Relaxed structures: amorphous SiO2/HfO2 with an oxide layer of 50% Ga and 50% Ra

Each slab has the added oxide between SiO2 below and HfO2 above. Learned potentials melted, quenched and relaxed it. DFT then relaxed only its middle, for up to 12 steps.

A slab (Ga4Hf24O106Ra4Si24), relaxed in r2SCAN:
162
Lattice="10.5 0 0 0 10.5 0 0 0 29" pbc="T T F"
O 7.549 8.555 5.055
O 9.002 6.321 5.236
O 10.416 8.448 5.191
O 5.518 10.246 5.399
O 6.22 2.295 5.586
Si 8.935 7.883 5.596
O 3.552 1.296 5.696
O 8.865 1.651 5.779
O 2.024 6.709 5.848
O 2.268 9.375 5.808
O 0.997 1.225 5.925
O 8.237 4.099 6.046
O 0.493 4.634 5.995
Si 5.123 1.172 6.077
Si 1.264 8.144 6.095
Si 6.49 9.203 6.134
Si 2.34 0.419 6.33
Si 7.66 2.62 6.298
Si 9.44 5.14 6.264
Si 10.136 1.412 6.75
Si 1.809 5.321 6.715
O 3.163 4.462 7.017
O 5.609 8.139 6.989
O 8.773 8.165 7.204
O 7.305 10.165 7.182
O 9.89 0.076 7.628
O 0.75 8.021 7.644
O 5.156 1.197 7.714
O 9.471 5.821 7.742
O 10.246 2.674 7.778
O 2.434 0.303 7.94
O 7.465 2.416 7.902
Si 8.641 9.618 7.906
O 1.423 5.681 8.268
O 5.323 3.706 8.415
Si 4.047 4.688 8.409
O 4.529 6.225 8.421
Si 0.167 6.698 8.441
Si 5.025 7.752 8.465
Si 6.013 2.256 8.611
O 3.753 8.69 8.882
Si 2.873 9.983 9.234
Si 10.28 2.74 9.422
O 8.403 9.471 9.472
O 6.229 7.903 9.558
O 1.357 2.564 9.774
O 3.278 4.322 9.78
O 10.284 7.173 9.905
O 9.84 4.226 9.973
O 6.145 1.795 10.131
O 1.608 9.521 10.125
O 3.701 0.501 10.192
O 9.466 1.717 10.408
Si 7.309 8.745 10.417
Si 2.284 3.505 10.712
O 6.532 9.874 11.245
Si 9.779 7.446 11.421
O 8.217 7.887 11.445
Si 6.331 0.951 11.499
Si 10.199 4.551 11.535
O 1.328 4.438 11.644
Si 3.478 0.957 11.72
Si 1.756 9.067 11.681
O 2.969 2.494 11.795
O 2.812 7.894 11.848
Si 9.183 1.809 12.06
O 9.787 5.983 12.114
O 0.256 8.559 12.104
O 7.57 1.588 12.282
O 4.513 5.268 12.303
O 4.959 0.972 12.399
O 9.492 3.413 12.447
O 2.429 10.42 12.452
Ga 3.746 6.809 12.93
O 10.014 0.933 13.061
Ga 4.183 4.358 13.803
O 2.696 5.743 14.188
O 4.627 7.618 14.332
Ra 1.171 2.643 14.582
O 3.952 2.716 14.557
O 10.165 7.263 14.742
O 5.408 4.789 15.245
Ra 9.216 9.593 15.213
Ra 4.205 10.208 15.219
Hf 1.151 6.41 15.501
O 6.445 1.459 15.786
Ga 5.346 2.932 15.802
Ra 8.221 5.212 16.012
Hf 4.202 6.491 15.97
O 0.401 4.681 16.055
O 2.048 0.889 16.183
O 2.521 7.776 16.301
O 7.455 7.769 16.271
O 2.959 5.111 16.659
O 8.538 2.63 17.397
O 5.517 2.949 17.647
O 5.277 6.828 17.621
O 0.35 6.653 17.676
O 0.246 9.788 17.743
O 5.482 10.01 17.694
O 8.047 10.085 17.717
Hf 7.056 1.377 17.847
Hf 6.796 8.404 17.927
O 0.835 2.884 18.043
Hf 1.625 0.886 18.075
Hf 1.583 4.821 18.075
Ga 1.547 8.172 18.201
O 2.705 9.586 18.568
O 8.64 4.881 18.805
O 2.572 6.774 18.921
O 3.311 1.45 19.058
Hf 9.557 2.99 19.141
O 3.207 4.411 19.217
O 8.304 8.038 19.255
Hf 9.461 9.987 19.326
Hf 4.579 3.036 19.401
Hf 4.393 6.307 19.414
Hf 9.628 6.48 19.404
Hf 4.404 10.152 19.378
O 8.394 1.321 19.526
O 0.371 1.051 19.791
O 5.762 1.244 19.779
O 0.437 4.816 19.848
O 5.385 8.243 19.784
O 0.367 8.266 19.845
O 5.664 4.751 19.892
O 4.457 2.984 21.491
O 9.709 2.987 21.482
O 4.458 6.481 21.491
O 9.709 6.48 21.481
O 4.462 9.981 21.489
O 9.712 9.979 21.481
O 1.736 2.976 21.683
O 6.983 2.98 21.686
O 1.736 6.475 21.685
O 6.985 6.479 21.687
O 1.739 9.976 21.68
O 6.986 9.979 21.682
Hf 0.626 1.225 21.965
Hf 5.874 1.228 21.975
Hf 0.623 4.726 21.968
Hf 5.871 4.73 21.977
Hf 0.626 8.225 21.966
Hf 5.874 8.229 21.975
Hf 3.207 2.975 23.076
Hf 8.461 2.979 23.069
Hf 3.208 6.475 23.076
Hf 8.462 6.477 23.07
Hf 3.209 9.975 23.073
Hf 8.463 9.977 23.067
O 4.504 1.229 23.447
O 9.756 1.231 23.435
O 4.502 4.73 23.45
O 9.755 4.731 23.442
O 4.504 8.228 23.446
O 9.757 8.227 23.438
O 2.062 1.224 23.497
O 7.317 1.228 23.496
O 2.061 4.723 23.498
O 7.314 4.729 23.5
O 2.062 8.227 23.497
O 7.316 8.23 23.497

A slab (Ga4Hf24O106Ra4Si24), relaxed in r2SCAN:
162
Lattice="10.5 0 0 0 10.5 0 0 0 29" pbc="T T F"
O 5.884 4.93 5.129
O 6.747 2.186 5.215
O 7.482 9.965 5.281
O 4.007 6.961 5.413
O 6.456 7.503 5.427
O 4.28 2.982 5.578
O 2.08 8.963 5.621
O 2.395 1.121 5.697
Si 5.82 3.424 5.785
O 1.711 3.65 5.781
O 1.597 6.34 5.751
Si 5.43 6.338 5.856
Si 7.099 0.85 6.082
Si 2.645 7.499 6.103
O 8.898 7.745 6.14
Si 7.484 8.54 6.093
Si 2.865 2.581 6.218
O 9.919 5.189 6.2
Si 1.023 4.974 6.392
Si 1.762 10.338 6.452
O 0.201 0.15 6.781
O 5.765 0.5 6.981
Si 9.241 6.435 7.03
O 8.332 1.097 7.101
O 6.34 3.605 7.326
O 5.428 6.012 7.472
O 7.07 8.876 7.641
O 7.943 5.783 7.721
O 2.886 7.628 7.708
O 3.097 2.569 7.817
Si 9.657 0.679 7.912
O 2.472 10.2 7.896
O 1.308 4.886 7.994
Si 6.574 5.019 8.108
O 10.321 6.966 8.151
Si 6.027 9.979 8.232
Si 3.154 8.936 8.629
O 10.076 2.051 8.706
O 4.735 9.194 8.759
O 9.416 9.996 8.999
Si 0.46 5.766 9.069
Si 3.058 2.719 9.447
O 6.89 10.495 9.509
O 9.998 4.581 9.637
O 6.499 5.029 9.677
Si 10.491 3.043 9.898
O 3.732 4.093 10.009
O 1.565 2.812 10.062
O 2.524 8.697 10.088
Si 8.249 9.722 10.092
O 3.774 1.427 10.161
O 1.189 6.419 10.319
O 6.591 2.663 10.681
O 8.109 8.293 10.799
Si 6.538 4.217 11.05
Si 2.288 7.385 10.998
O 3.663 6.547 11.072
O 9.806 2.726 11.332
Si 3.814 4.959 11.406
O 8.463 0.103 11.471
Ga 6.998 1.196 11.639
Si 4.096 0.998 11.715
O 5.492 0.173 11.916
O 7.891 4.627 11.894
O 5.329 4.771 11.959
O 2.886 0.077 12.332
Si 8.908 3.452 12.435
O 1.801 7.801 12.465
O 2.74 4.622 12.564
O 4.285 2.275 12.671
Hf 8.229 8.764 12.854
O 7.921 2.25 13.001
O 9.809 7.725 13.49
O 1.454 1.977 13.592
Ga 2.955 3.125 13.557
O 7.124 7.291 13.647
Si 1.969 0.443 13.655
O 9.553 4.281 13.655
Si 0.853 8.17 13.724
O 0.789 9.819 13.777
O 7.594 10.132 14.094
Hf 8.067 5.621 14.298
Ra 5.094 9.183 14.482
O 6.734 4.21 14.746
Hf 7.12 2.235 14.874
O 2.925 0.268 14.95
O 1.434 7.471 15.031
O 3.284 3.255 15.382
O 5.529 1.318 15.487
Ra 0.511 3.714 15.838
Ga 3.79 1.579 15.987
O 8.567 2.487 16.084
O 8.723 5.869 16.066
Ra 4.814 5.412 16.668
Ga 2.078 7.326 16.716
O 3.838 8.049 16.792
O 1.978 5.574 17.262
Ra 9.149 9.647 17.279
O 3.504 0.86 17.61
O 7.3 7.553 17.824
O 1.539 8.704 17.812
O 7.279 1.1 18.026
O 10.142 1.568 18.099
Hf 8.47 2.762 18.149
Hf 8.636 5.995 18.213
Hf 3.43 9.546 18.237
O 7.006 4.332 18.3
O 9.915 4.354 18.283
O 10.064 7.244 18.64
O 3.773 4.245 18.902
Hf 1.852 4.63 19.142
O 5.254 9.506 19.096
O 5.15 6.4 19.527
Hf 6.312 0.66 19.643
Hf 6.491 7.828 19.623
Hf 5.599 4.4 19.82
Hf 0.923 8.2 19.75
O 10.417 9.908 19.837
O 1.543 2.728 19.89
Hf 0.016 1.395 20.034
O 5.512 2.442 19.953
O 8.622 2.401 20.145
O 2.094 6.318 20.089
O 7.841 6.261 20.12
O 2.625 9.45 20.067
O 7.622 9.648 20.159
O 1.325 0.929 21.763
O 6.576 0.926 21.765
O 1.321 4.416 21.774
O 6.572 4.416 21.767
O 1.323 7.915 21.763
O 6.574 7.917 21.761
O 3.85 0.919 21.954
O 9.1 0.923 21.962
O 3.846 4.415 21.968
O 9.097 4.42 21.971
O 3.846 7.913 21.952
O 9.097 7.921 21.959
Hf 7.982 6.169 22.25
Hf 2.734 9.667 22.24
Hf 7.984 9.671 22.249
Hf 2.73 2.666 22.253
Hf 7.982 2.67 22.255
Hf 2.729 6.164 22.253
Hf 0.069 0.92 23.348
Hf 5.316 0.916 23.345
Hf 0.066 7.919 23.346
Hf 5.314 7.914 23.34
Hf 0.065 4.419 23.357
Hf 5.317 4.414 23.35
O 1.358 2.666 23.727
O 6.606 2.668 23.724
O 1.356 6.171 23.724
O 6.605 6.168 23.717
O 1.357 9.671 23.708
O 6.605 9.667 23.712
O 4.166 2.662 23.779
O 9.418 2.669 23.784
O 4.167 6.169 23.776
O 9.416 6.174 23.778
O 4.167 9.664 23.766
O 9.418 9.67 23.776

A slab (Ga4Hf24O106Ra4Si24), relaxed in r2SCAN:
162
Lattice="10.5 0 0 0 10.5 0 0 0 29" pbc="T T F"
O 0.84 8.941 5.166
O 9.098 7.178 5.408
O 3.725 9.862 5.429
O 5.346 7.885 5.485
O 6.382 10.398 5.62
O 1.665 0.791 5.733
O 8.989 4.465 5.671
O 8.192 1.866 5.826
O 2.261 3.598 5.897
O 4.191 5.452 5.861
O 6.791 5.821 5.886
Si 9.937 8.491 5.945
Si 2.143 9.735 5.87
O 8.937 9.77 6.035
Si 5.168 9.394 6.053
Si 8.383 5.905 6.155
Si 7.77 0.373 6.334
Si 5.375 6.476 6.284
Si 1.586 2.216 6.495
Si 9.028 3.075 6.522
O 0.037 2.566 6.701
Si 2.922 4.879 6.689
O 1.899 6.135 6.928
O 2.336 8.826 7.231
O 10.449 7.977 7.399
Si 1.474 7.513 7.708
O 5.347 9.317 7.681
O 8.534 5.994 7.78
O 7.542 0.557 7.929
O 2.355 1.893 7.881
O 5.153 6.781 7.881
O 8.458 3.424 8.02
O 3.437 4.273 8.12
Si 5.214 8.133 8.796
Si 2.932 2.97 8.935
Si 8.52 4.809 8.891
O 1.492 7.281 9.316
Si 7.194 10.192 9.307
O 6.608 8.625 9.504
O 9.921 4.742 9.652
O 4.173 2.389 9.809
O 1.766 3.518 9.934
O 7.281 5.014 9.863
O 4.022 8.069 9.853
O 8.63 9.99 9.996
O 6.178 0.673 10.08
Si 0.535 4.241 10.7
Si 5.343 1.839 10.817
Si 0.992 7.259 10.858
O 10.176 8.136 11.148
O 6.421 3.003 11.261
Si 7.042 4.482 11.363
O 0.945 5.708 11.351
Si 3.8 7.755 11.423
Si 9.27 9.492 11.39
O 10.246 0.28 11.674
O 10.383 3.073 11.655
O 2.182 8.176 11.719
O 3.665 6.179 11.765
O 6.035 5.529 12.045
O 4.778 1.226 12.175
O 8.39 4.697 12.226
O 4.915 8.46 12.305
Si 0.241 1.652 12.382
O 8.105 9.098 12.464
O 1.808 1.742 12.585
Si 4.628 5.469 12.857
Ga 3.381 1.266 13.274
O 4.154 4.041 13.359
Hf 6.601 8.087 13.389
Ga 1.979 8.713 13.693
Si 8.716 5.182 13.757
O 9.967 1.502 13.87
O 10.185 5.562 14.138
O 5.036 6.425 14.14
O 0.299 9.406 14.069
O 3.079 10.112 14.051
O 7.728 6.509 14.192
O 2.109 7.159 14.524
O 8.065 4.089 14.771
Si 0.008 0.283 14.871
O 3.797 1.886 14.994
O 6.456 9.045 14.991
Ra 7.203 1.454 15.25
Ga 4.156 3.68 15.206
Ga 3.63 6.804 15.504
O 1.29 0.879 15.633
Ra 0.817 3.835 15.83
Hf 6.747 5.366 15.841
O 5.763 3.711 16.037
O 3.228 5.024 16.002
O 3.818 8.664 16.008
Ra 9.961 7.571 16.108
O 9.561 0.042 16.16
Hf 3.188 0.136 16.151
O 5.411 6.684 16.671
O 5.145 0.312 17.005
Hf 5.637 8.677 17.011
O 7.898 5.657 17.366
O 0.961 5.892 17.484
O 2.425 1.696 17.574
O 1.946 9.616 17.608
O 7.504 8.966 17.663
Hf 0.492 0.639 17.832
O 7.444 2.132 17.913
O 10.27 2.457 18.028
Hf 5.699 1.344 18.695
O 4.506 8.44 18.683
O 4.593 2.975 18.924
O 9.517 0.17 19.114
Ra 4.376 5.671 19.138
O 9.557 7.294 19.244
Hf 8.72 2.513 19.33
Hf 0.69 5.842 19.327
Hf 2.82 2.248 19.436
Hf 8.07 5.766 19.383
Hf 8.302 9.105 19.439
Hf 2.908 9.298 19.422
O 9.637 4.477 19.491
O 4.093 0.502 19.598
O 7.005 0.387 19.93
O 1.581 0.543 19.862
O 7.126 4.018 19.904
O 1.893 4.099 19.852
O 6.991 7.423 19.944
O 1.885 7.485 19.906
O 3.041 2.246 21.575
O 8.29 2.257 21.567
O 8.293 5.743 21.566
O 3.043 5.752 21.573
O 3.039 9.249 21.574
O 8.288 9.245 21.566
O 0.516 2.251 21.761
O 5.764 2.251 21.761
O 5.766 5.749 21.759
O 0.519 5.752 21.766
O 0.513 9.251 21.761
O 5.762 9.251 21.762
Hf 6.879 0.5 22.049
Hf 6.882 7.5 22.049
Hf 1.633 0.5 22.057
Hf 1.636 4 22.057
Hf 6.887 4 22.052
Hf 1.635 7.501 22.059
Hf 9.546 9.248 23.15
Hf 4.301 2.248 23.157
Hf 9.548 2.25 23.151
Hf 4.303 5.748 23.155
Hf 9.548 5.747 23.153
Hf 4.298 9.248 23.158
O 3.007 0.499 23.529
O 8.256 0.501 23.515
O 3.012 4.001 23.527
O 8.259 4.002 23.528
O 3.01 7.501 23.53
O 8.257 7.497 23.518
O 0.196 0.499 23.579
O 5.449 0.5 23.581
O 0.201 3.998 23.581
O 5.454 3.999 23.579
O 0.198 7.501 23.582
O 5.452 7.498 23.578

A slab (Ga4Hf24O106Ra4Si24), relaxed in r2SCAN:
162
Lattice="10.5 0 0 0 10.5 0 0 0 29" pbc="T T F"
O 9.739 0.756 5.022
O 1.187 9.284 5.152
O 8.738 3.546 5.449
O 8.251 6.157 5.434
O 9.006 8.667 5.35
Si 10.173 9.781 5.609
O 2.245 6.961 5.809
O 3.973 8.956 5.752
O 6.047 0.08 5.867
Si 9.345 2.083 5.933
O 5.645 2.652 5.959
O 3.972 4.904 5.958
O 6.487 8.022 6.021
Si 2.411 8.58 6.024
Si 8.047 7.609 6.147
Si 8.325 4.835 6.371
Si 5.438 9.182 6.427
O 3.032 2.526 6.477
O 0.265 2.458 6.599
Si 4.377 3.445 6.59
Si 6.451 1.424 6.671
Si 2.793 5.747 6.737
O 8.058 1.578 6.793
Si 1.647 2.975 7.231
O 1.712 4.614 7.209
O 6.914 4.845 7.218
O 10.213 9.863 7.23
O 9.506 5.06 7.484
O 2.159 9.079 7.56
O 8.411 7.379 7.756
O 3.34 6.514 8.05
O 5.422 9.258 8.07
O 5.941 1.275 8.204
O 4.755 3.789 8.151
O 0.404 7.352 8.153
Si 0.667 8.96 8.174
Si 9.608 6.411 8.382
Si 6.05 4.673 8.599
O 1.731 2.239 8.661
Si 5.429 0.038 9.078
O 5.524 6.038 9.306
Si 3.996 6.549 9.51
O 7.067 3.933 9.636
O 4.043 0.635 9.71
O 0.595 9.326 9.725
O 9.343 5.888 9.892
O 3.879 8.056 10.119
Si 1.243 2.334 10.213
O 0.396 3.703 10.314
O 6.423 10.375 10.356
O 3.216 5.607 10.591
O 4.961 3.066 10.66
O 0.423 1.089 10.818
Si 4.04 1.779 10.879
Si 10.16 4.98 10.972
Si 6.475 3.48 11.08
O 2.572 2.342 11.167
Si 0.769 10.018 11.193
O 0.756 6.078 11.454
O 2.429 9.898 11.548
Si 3.438 8.625 11.574
O 7.207 2.114 11.67
Si 6.435 0.677 11.776
Si 2.308 5.965 11.892
O 6.45 4.675 12.1
O 4.848 1.086 12.156
O 9.358 4.508 12.285
O 2.676 7.464 12.41
O 4.777 8.934 12.399
O 10.479 9.411 12.403
O 6.997 10.193 12.914
O 2.377 4.992 13.136
O 6.949 7.563 13.303
Si 6.058 8.918 13.428
Ga 6.417 5.778 13.487
Ra 9.762 7.313 13.831
Hf 9.277 3.597 14.114
O 4.909 5.896 14.441
Ra 3.414 0.425 14.524
O 7.719 5.107 14.643
Ga 3.233 5.321 14.704
O 0.096 2.165 14.77
O 5.487 9.277 14.865
O 7.913 2.592 15.227
O 10.446 4.692 15.209
O 3.035 3.547 15.257
Hf 1.069 3.22 16.115
Ga 7.122 3.997 16.06
O 2.61 6.326 16.151
O 8.9 7.498 16.397
O 5.056 1.467 16.521
Ra 8.9 0.521 16.581
Ra 5.658 7.298 16.598
O 2.264 1.584 16.659
Ga 4.169 3.092 16.659
O 5.579 4.225 16.98
O 8.058 4.533 17.582
O 0.028 2.75 17.784
O 2.988 4.081 17.865
Hf 8.98 6.35 17.889
O 6.942 9.652 17.949
O 0.354 5.408 18.131
Hf 2.325 6.108 18.083
O 3.674 9.895 18.058
O 0.462 10.275 18.105
Hf 5.535 0.608 18.26
Hf 2.121 0.853 18.477
O 6.89 2.057 18.798
O 7.124 6.828 18.825
O 4.053 6.949 18.778
O 4.077 1.734 19.128
O 1.683 7.779 19.07
Hf 7.087 3.919 19.307
O 9.351 7.663 19.366
Hf 0.273 3.812 19.479
Hf 3.571 8.649 19.635
Hf 7.402 8.643 19.635
Hf 0.188 9.073 19.66
O 1.716 2.356 19.791
Hf 3.534 3.502 19.765
O 5.326 4.479 20.081
O 8.914 4.486 20.076
O 1.98 4.909 20.113
O 5.45 9.667 20.07
O 2.029 10.034 20.202
O 8.884 10.011 20.161
O 0.15 3.507 21.79
O 3.675 3.508 21.793
O 7.163 3.505 21.796
O 0.165 8.758 21.788
O 3.685 8.759 21.786
O 7.175 8.757 21.791
O 0.166 0.785 21.981
O 3.67 0.787 21.979
O 7.169 0.787 21.988
O 0.167 6.033 21.988
O 3.673 6.034 21.989
O 7.169 6.036 21.994
Hf 1.918 4.927 22.273
Hf 5.42 4.921 22.282
Hf 8.915 4.921 22.279
Hf 1.919 10.176 22.266
Hf 5.421 10.172 22.27
Hf 8.917 10.171 22.272
Hf 0.162 2.259 23.373
Hf 3.667 2.257 23.374
Hf 7.165 2.258 23.381
Hf 0.171 7.51 23.374
Hf 3.676 7.513 23.374
Hf 7.173 7.512 23.381
O 1.909 3.557 23.74
O 1.926 8.81 23.737
O 5.426 8.809 23.749
O 1.916 1.117 23.791
O 5.412 1.112 23.797
O 8.918 1.112 23.799
O 5.415 3.555 23.759
O 8.908 3.555 23.757
O 1.922 6.371 23.797
O 5.42 6.367 23.805
O 8.924 6.365 23.803
O 8.921 8.808 23.751

A slab (Ga4Hf24O106Ra4Si24), relaxed in r2SCAN:
162
Lattice="10.5 0 0 0 10.5 0 0 0 29" pbc="T T F"
O 8.508 2.124 5.19
O 2.84 7.321 5.24
O 8 7.351 5.2
O 0.157 7.94 5.157
O 0.565 1.267 5.344
O 5.884 2.443 5.429
O 5.411 6.386 5.405
O 2.162 9.77 5.354
O 3.276 1.653 5.56
O 7.429 4.682 5.558
O 9.048 9.944 5.555
Si 1.643 8.293 5.737
Si 9.534 1 5.822
Si 9.2 8.319 5.806
Si 7.337 3.072 5.863
Si 6.974 6.236 5.876
Si 1.981 0.748 5.969
Si 3.934 6.487 6.099
O 3.195 5.057 6.324
Si 4.66 1.943 6.379
O 4.979 0.571 7.195
O 1.437 8.235 7.334
O 9.583 1.3 7.426
O 9.196 7.953 7.409
O 7.467 2.858 7.471
O 4.41 3.12 7.468
O 7.012 6.582 7.477
O 4.149 7.168 7.541
O 1.915 0.639 7.615
Si 3.121 4.091 7.612
O 1.792 3.168 7.744
O 7.395 0.229 8.041
Si 8.22 1.629 8.229
Si 5.835 0.018 8.448
Si 8.152 7.243 8.438
Si 1.863 1.843 8.706
O 5.466 9.028 8.829
Si 1.536 8.306 8.945
O 3.204 4.926 8.955
Si 4.388 7.839 8.971
O 9.16 6.16 9.086
O 3.06 8.674 9.401
O 5.637 1.249 9.507
O 9.987 3.817 9.541
O 1.394 6.79 9.509
O 3.153 1.919 9.744
O 7.534 8.001 9.716
O 0.666 1.595 9.755
O 8.479 1.773 9.786
O 0.497 9.2 9.854
O 4.82 6.624 9.999
Si 9.884 2.394 10.294
Si 4.005 5.217 10.306
Si 9.546 5.171 10.269
Si 4.633 2.137 10.417
O 4.779 3.799 10.634
Si 1.491 6.457 11.096
O 8.271 4.974 11.221
O 0.229 5.503 11.335
Si 7.522 8.281 11.324
O 2.886 5.666 11.433
Si 0.141 9.005 11.463
O 6.578 9.573 11.628
O 9.097 8.529 11.666
O 5.049 1.47 11.854
O 9.686 2.476 11.867
O 1.21 7.832 11.939
O 7.04 6.996 12.222
O 0.262 10.306 12.419
Si 6.044 0.338 12.573
Si 7.834 5.611 12.676
O 7.539 1.078 12.983
Ga 8.23 2.905 12.969
O 6.98 4.23 13.16
Ga 9.573 0.685 13.46
O 8.887 5.825 13.827
O 5.257 10.385 13.867
O 9.491 2.374 14.243
O 9.658 0.059 15.269
Ra 2.782 0.846 15.508
Ra 6.058 4.589 15.778
Ra 0.029 5.389 15.778
Ra 6.716 0.15 15.966
Ga 9.662 1.928 16.112
Ga 9.782 8.936 16.243
O 0.854 2.604 16.343
O 0.831 8.005 16.304
O 4.608 2.468 16.375
O 8.006 2.699 16.445
O 8.115 8.22 16.367
O 2.704 1.363 18.112
O 9.686 1.394 18.05
O 6.145 6.647 18.064
O 2.836 6.657 18.125
O 9.815 9.257 18.139
O 2.725 3.9 18.212
O 6.249 3.925 18.25
O 9.78 3.966 18.246
O 9.74 6.699 18.154
O 2.857 9.176 18.179
O 6.135 9.181 18.218
O 6.303 1.406 18.266
Hf 4.466 2.564 18.393
Hf 7.918 7.832 18.411
Hf 1.103 7.858 18.42
Hf 1.04 2.647 18.471
Hf 7.971 2.644 18.56
Hf 4.481 7.839 18.653
Hf 2.729 0.019 19.717
Hf 9.751 0.031 19.722
Hf 2.755 5.235 19.725
Hf 9.754 5.318 19.737
Hf 6.252 0.027 19.768
Hf 6.221 5.265 19.755
O 4.467 1.107 19.909
O 0.962 1.16 19.913
O 1.032 6.395 19.885
O 7.947 6.385 19.887
O 8.051 1.148 20.006
O 4.5 6.414 20.059
O 1.013 9.11 20.12
O 8.011 9.101 20.092
O 1.018 3.883 20.183
O 4.493 3.872 20.152
O 7.989 3.897 20.198
O 4.489 9.106 20.23
O 2.751 5.01 21.857
O 6.249 5.016 21.854
O 9.75 5.011 21.852
O 2.752 10.258 21.856
O 6.25 10.265 21.852
O 9.747 10.261 21.853
O 2.749 2.481 22.048
O 6.249 2.488 22.047
O 9.75 2.484 22.049
O 2.749 7.731 22.05
O 9.75 7.733 22.043
O 6.249 7.738 22.053
Hf 1.001 3.598 22.338
Hf 4.499 3.601 22.338
Hf 8 3.602 22.335
Hf 1 8.847 22.335
Hf 4.498 8.85 22.34
Hf 8 8.852 22.336
Hf 2.749 1.011 23.44
Hf 6.249 1.015 23.437
Hf 9.748 1.013 23.438
Hf 2.749 6.261 23.442
Hf 6.249 6.265 23.441
Hf 9.749 6.264 23.435
O 0.999 4.968 23.809
O 4.5 4.969 23.813
O 8 4.97 23.809
O 0.998 10.217 23.807
O 4.501 10.219 23.813
O 8 10.22 23.811
O 0.999 2.159 23.867
O 4.499 2.161 23.864
O 7.998 2.162 23.862
O 0.997 7.41 23.864
O 4.497 7.411 23.868
O 8.002 7.412 23.863

A slab (Ga4Hf24O106Ra4Si24), relaxed in r2SCAN:
162
Lattice="10.5 0 0 0 10.5 0 0 0 30" pbc="T T F"
O 2.934 7.616 5.451
O 2.021 5.082 5.604
O 2.283 10.496 5.819
O 10.009 3.853 5.97
O 4.697 5.555 6.009
Si 3.159 6.142 6.135
O 1.854 2.555 6.224
O 7.084 4.106 6.225
Si 2.674 8.983 6.333
Si 1.091 3.98 6.403
O 6.705 0.15 6.583
Si 2.622 1.268 6.803
O 4.266 1.364 6.791
Si 8.585 3.684 6.816
O 9.384 10.019 6.78
Si 6.032 5.204 6.899
O 4.204 9.258 6.91
Si 5.177 0.056 7.19
O 8.49 2.088 7.16
O 6.965 6.523 7.152
O 1.292 8.655 7.164
Si 8.154 0.487 7.311
O 9.471 7.399 7.383
Si 10.236 8.835 7.576
O 2.877 6.383 7.722
O 1.141 4.42 7.969
O 8.774 4.814 7.997
Si 8.352 6.4 8.015
O 2.164 1.002 8.363
O 5.543 4.683 8.373
Si 2.068 5.465 8.785
O 5.476 10.496 8.753
O 8.065 0.122 8.889
O 10.206 9.215 9.156
O 4.521 2.431 9.525
Si 5.563 3.71 9.643
O 1.002 6.383 9.616
O 8.083 6.998 9.553
Si 4.69 0.836 9.949
Si 1.805 1.016 9.933
Si 9.322 10.31 9.901
O 3.035 4.884 10.013
O 6.928 2.926 10.073
O 0.185 0.699 10.29
O 3.206 0.252 10.437
O 1.871 2.421 10.693
O 5.455 4.854 10.767
Si 8.293 7.702 11
O 8.699 9.34 11.076
O 5.706 0.81 11.206
O 10.343 4.072 11.233
Ga 0.324 5.818 11.17
Si 4.029 5.425 11.288
Si 6.848 1.978 11.401
O 8.296 1.311 11.525
O 3.711 6.925 11.597
Si 0.855 2.978 11.815
O 9.526 6.984 11.772
O 7.019 7.696 12.014
O 6.298 2.797 12.723
O 0.175 1.817 12.758
O 4.207 4.661 12.796
O 1.82 3.686 12.922
Hf 9.208 0.209 12.979
O 1.048 6.138 12.974
O 0.049 9.304 13.295
Si 5.166 3.632 13.588
Ra 2.964 8.165 13.584
Si 7.196 8.208 13.571
O 7.517 9.804 13.622
Ga 10.128 7.517 13.727
Si 1.266 4.814 13.944
O 8.371 7.386 14.296
O 4.229 2.602 14.433
O 5.77 8.027 14.397
O 10.299 4.276 14.499
Ga 10.428 2.436 14.553
O 9.092 1.214 14.723
O 6.103 4.308 14.781
O 2.222 4.834 15.244
O 0.641 7.43 15.244
O 1.319 1.966 15.615
Ra 6.534 1.173 15.697
Hf 2.984 2.947 15.98
Si 5.762 7.874 16.046
Si 6.003 4.794 16.337
O 6.242 6.379 16.395
Ra 0.212 9.82 16.424
O 4.233 8.153 16.536
O 6.718 8.967 16.72
O 4.484 4.398 16.852
Ra 0.096 5.624 16.938
O 3.933 1.581 16.991
O 7.089 4.048 17.288
O 8.529 0.49 17.592
O 6.034 0.674 18.327
O 9.069 8.369 18.27
O 2.255 3.38 18.353
O 2.493 6.264 18.43
Hf 3.737 8.157 18.507
O 1.721 8.521 18.547
O 9.481 3.397 18.582
Hf 7.358 9.627 18.552
O 0.495 0.6 18.824
Hf 3.804 4.722 18.777
Hf 4.376 1.394 18.927
Ga 7.921 4.372 18.944
O 4.917 6.412 18.945
O 3.417 10.13 19.134
Hf 9.229 1.503 19.153
O 7.645 6.176 19.247
O 5.638 8.798 19.532
O 5.073 3.36 19.589
Hf 9.196 7.404 19.91
O 10.398 5.678 19.984
Hf 1.564 9.956 20.018
Hf 1.276 3.053 20.221
Hf 1.633 6.7 20.22
O 7.862 0.513 20.284
Hf 6.122 6.979 20.444
O 2.493 1.529 20.528
O 2.603 4.754 20.584
O 0.393 8.285 20.558
O 3.273 7.923 20.683
O 7.773 8.56 20.708
O 7.801 3.925 20.757
O 10.258 1.874 20.892
O 5.038 1.249 20.957
Hf 6.007 3.23 21.525
O 5.195 5.408 21.584
Hf 6.198 10.222 21.598
O 7.635 6.517 21.959
O 5.574 8.092 22.21
O 2.046 9.9 22.208
O 1.682 3.256 22.334
O 1.9 6.516 22.348
O 10.057 9.875 22.332
Hf 3.258 1.264 22.47
O 6.961 1.762 22.454
Hf 8.864 1.121 22.622
O 4.306 3.082 22.623
Hf 3.2 4.877 22.648
Hf 8.897 4.944 22.588
O 9.943 6.734 22.586
Hf 3.489 8.3 22.657
O 9.552 3.039 22.827
O 4.485 10.224 22.895
Hf 8.559 8.243 22.993
O 7.556 10.037 22.991
O 6.988 4.456 23.367
Hf 6.114 6.32 23.447
O 4.119 6.467 23.708
Hf 0.865 9.973 23.921
Hf 0.689 3.088 24.027
Hf 0.803 6.626 24.047
O 2.077 1.305 24.133
O 10.073 1.123 24.315
O 2.158 8.352 24.287
O 2.07 4.731 24.356
O 10.093 4.914 24.368
O 7.39 7.447 24.398
O 10.131 8.384 24.472
